Relaxed structures from a DFT study of CH2C(CH2)NC(CH3)NC(CH2)CH2 adsorbed on Ni-terminated δ-Ni2Si(100) (axes b < a < c)

They can include metastable forms and reference structures, such as a clean host or a free molecule. Learned potentials proposed many of the starting structures, and made any amorphous part.

A slab (C8H11N2Ni72Si36), relaxed in rev-vdW-DF2 with the first 48 atoms held:
129
Lattice="13.1821 0 0 -5.6624 11.904 0 0 0 25" pbc="T T F"
Ni -0.02 1.707 6
Ni 10.021 3.691 6
Ni 6.881 5.675 6
Ni 3.74 7.659 6
Ni 0.599 9.643 6
Ni -2.542 11.627 6
Ni 4.464 1.849 6.646
Ni 1.323 3.833 6.646
Ni -1.818 5.817 6.646
Ni 8.223 7.801 6.646
Ni 5.083 9.785 6.646
Ni 1.942 11.769 6.646
Si 8.826 1.8 6.872
Si 5.686 3.784 6.872
Si 2.545 5.768 6.872
Si -0.596 7.752 6.872
Si -3.737 9.736 6.872
Si 6.305 11.72 6.872
Si 2.235 1.8 7.232
Si -0.905 3.784 7.232
Si 9.136 5.768 7.232
Si 5.995 7.752 7.232
Si 2.854 9.736 7.232
Si -0.286 11.72 7.232
Ni 11.055 1.849 7.459
Ni 7.914 3.833 7.459
Ni 4.773 5.817 7.459
Ni 1.632 7.801 7.459
Ni -1.508 9.785 7.459
Ni -4.649 11.769 7.459
Ni 6.571 1.707 8.104
Ni 3.43 3.691 8.104
Ni 0.289 5.675 8.104
Ni -2.851 7.659 8.104
Ni 7.19 9.643 8.104
Ni 4.049 11.627 8.104
Ni 3.47 0.277 8.508
Ni 0.33 2.261 8.508
Ni 10.371 4.245 8.508
Ni 7.23 6.229 8.508
Ni 4.09 8.213 8.508
Ni 0.949 10.197 8.508
Ni 12.169 0.135 9.154
Ni 9.028 2.119 9.154
Ni 5.887 4.103 9.154
Ni 2.747 6.087 9.154
Ni -0.394 8.071 9.154
Ni -3.535 10.055 9.154
Si -1.616 6.118 9.243
Si 7.795 0.171 9.273
Si 5.295 10.094 9.344
Si 4.644 2.164 9.377
Si 1.526 4.154 9.409
Si 8.424 8.129 9.369
Si 1.188 0.146 9.803
Si 11.254 2.136 9.758
Si 8.085 4.137 9.769
Si 4.944 6.089 9.787
Si 1.826 8.087 9.78
Si -1.34 10.073 9.789
Ni 5.56 0.101 9.924
Ni 2.405 2.091 9.947
Ni -0.718 4.063 9.942
Ni 9.326 6.073 9.89
Ni 6.183 8.035 9.921
Ni 3.052 10.032 9.913
Ni 6.827 2.251 10.514
Ni 3.73 4.192 10.545
Ni 7.516 10.144 10.531
Ni 10.118 0.228 10.588
Ni 0.653 6.17 10.578
Ni -2.551 8.184 10.574
Ni 10.079 3.746 11.012
Ni 6.899 5.751 11.027
Ni 3.804 7.721 11.031
Ni 0.634 9.7 11.045
Ni -2.486 11.729 11.02
Ni -0.05 1.715 11.103
Ni -1.777 5.828 11.437
Ni 1.958 11.741 11.491
Ni 4.518 1.808 11.642
Ni 8.252 7.751 11.615
Ni 5.061 9.775 11.585
Si 8.789 1.799 11.741
Ni 1.2 3.793 11.67
Si -0.587 7.791 12.019
Ni 7.892 3.846 12.179
Si 9.174 5.725 12.186
Ni 4.742 5.774 12.214
Si 5.993 7.727 12.246
Ni 1.68 7.791 12.202
Ni -1.542 9.819 12.214
Si 6.291 11.627 12.201
Ni -4.611 11.683 12.22
Si 2.223 1.778 12.265
Si 5.646 3.681 12.346
Si 2.469 5.658 12.283
Si 2.853 9.745 12.263
Si -0.212 11.726 12.278
Ni 10.971 1.79 12.365
Si -1.039 3.795 12.372
Si -3.767 9.561 12.4
Ni 3.398 3.638 12.888
Ni 7.171 9.589 12.889
Ni 6.827 1.689 12.979
Ni 0.218 5.82 12.959
Ni -2.712 7.444 12.999
Ni 3.984 11.608 12.993
N -1.549 4.092 14.128
N 10.407 2.17 14.168
C 9.383 1.273 14.608
C -1.118 5.403 14.575
C 7.992 1.754 14.656
C -2.115 6.489 14.68
C 10.764 3.287 14.781
H 7.919 2.803 14.971
C 0.231 5.534 14.964
C 4.109 11.875 14.997
H 0.817 4.632 15.148
H 10.107 6.146 15.089
H 5.158 11.696 15.246
H 7.354 1.097 15.267
H -1.719 7.337 15.258
H 0.551 6.446 15.473
H 3.373 11.252 15.508
H 9.379 4.253 16.119
C 10.289 3.633 16.16
H 10.05 2.72 16.719
H 11.059 4.204 16.697

A slab (C8H11N2Ni72Si36), relaxed in rev-vdW-DF2 with the first 48 atoms held:
129
Lattice="13.1821 0 0 -5.6624 11.904 0 0 0 25" pbc="T T F"
Ni -0.02 1.707 6
Ni 10.021 3.691 6
Ni 6.881 5.675 6
Ni 3.74 7.659 6
Ni 0.599 9.643 6
Ni -2.542 11.627 6
Ni 4.464 1.849 6.646
Ni 1.323 3.833 6.646
Ni -1.818 5.817 6.646
Ni 8.223 7.801 6.646
Ni 5.083 9.785 6.646
Ni 1.942 11.769 6.646
Si 8.826 1.8 6.872
Si 5.686 3.784 6.872
Si 2.545 5.768 6.872
Si -0.596 7.752 6.872
Si -3.737 9.736 6.872
Si 6.305 11.72 6.872
Si 2.235 1.8 7.232
Si -0.905 3.784 7.232
Si 9.136 5.768 7.232
Si 5.995 7.752 7.232
Si 2.854 9.736 7.232
Si -0.286 11.72 7.232
Ni 11.055 1.849 7.459
Ni 7.914 3.833 7.459
Ni 4.773 5.817 7.459
Ni 1.632 7.801 7.459
Ni -1.508 9.785 7.459
Ni -4.649 11.769 7.459
Ni 6.571 1.707 8.104
Ni 3.43 3.691 8.104
Ni 0.289 5.675 8.104
Ni -2.851 7.659 8.104
Ni 7.19 9.643 8.104
Ni 4.049 11.627 8.104
Ni 3.47 0.277 8.508
Ni 0.33 2.261 8.508
Ni 10.371 4.245 8.508
Ni 7.23 6.229 8.508
Ni 4.09 8.213 8.508
Ni 0.949 10.197 8.508
Ni 12.169 0.135 9.154
Ni 9.028 2.119 9.154
Ni 5.887 4.103 9.154
Ni 2.747 6.087 9.154
Ni -0.394 8.071 9.154
Ni -3.535 10.055 9.154
Si -1.633 6.129 9.243
Si 7.799 0.169 9.273
Si 4.651 2.174 9.344
Si 1.533 4.154 9.369
Si 8.426 8.122 9.409
Si 5.29 10.084 9.377
Si 1.185 0.136 9.787
Si 11.255 2.134 9.769
Si 8.087 4.136 9.759
Si 4.952 6.096 9.803
Si 1.82 8.076 9.789
Si -1.333 10.082 9.78
Ni 5.559 0.121 9.913
Ni 2.411 2.091 9.921
Ni -0.711 4.086 9.89
Ni 9.308 6.056 9.943
Ni 6.185 8.03 9.947
Ni 3.033 10.024 9.924
Ni 10.092 0.187 10.515
Ni 3.742 4.2 10.531
Ni 7.513 10.129 10.545
Ni 6.852 2.29 10.587
Ni 0.633 6.172 10.574
Ni -2.561 8.2 10.579
Ni 0.04 1.756 11.027
Ni 10.046 3.766 11.012
Ni 3.807 7.753 11.02
Ni 0.634 9.699 11.045
Ni -2.514 11.711 11.031
Ni 6.9 5.652 11.102
Ni -1.826 5.859 11.437
Ni 1.909 11.772 11.491
Ni 4.463 1.824 11.584
Ni 1.265 3.837 11.615
Ni 5.022 9.816 11.643
Si 8.842 1.765 11.74
Ni 8.24 7.672 11.671
Si -0.564 7.776 12.02
Si 2.213 1.786 12.246
Ni 11.075 1.834 12.179
Si 5.607 3.732 12.199
Si -0.961 3.799 12.186
Ni 4.679 5.814 12.22
Ni 1.677 7.784 12.214
Ni -1.539 9.823 12.203
Ni -4.676 11.722 12.214
Si 5.981 7.731 12.265
Si -3.804 9.619 12.285
Si 2.827 9.805 12.277
Si 6.228 11.639 12.348
Si -0.278 11.722 12.262
Ni 7.896 3.732 12.362
Si 2.399 5.665 12.4
Si 9.204 5.651 12.372
Ni 3.389 3.65 12.888
Ni 7.155 9.591 12.889
Ni 6.58 1.641 12.993
Ni 0.034 5.707 12.999
Ni -2.689 7.655 12.961
Ni 3.92 11.851 12.98
N 9.688 5.316 14.128
N 8.477 3.385 14.165
C 8.102 2.076 14.606
C -2.494 6.266 14.576
C 9.13 1.022 14.656
C -1.086 5.828 14.68
C 9.331 4.186 14.78
H 10.108 1.402 14.978
C 6.758 1.874 14.997
C -2.952 7.541 14.966
H -0.986 4.812 15.085
H 6.149 2.747 15.242
H 9.164 7.685 15.151
H 8.804 0.164 15.264
H -0.488 6.546 15.262
H 6.507 0.944 15.51
H -2.264 8.22 15.475
H 10.794 3.354 16.126
C 9.842 3.906 16.162
H 9.118 3.296 16.717
H 10.019 4.847 16.701
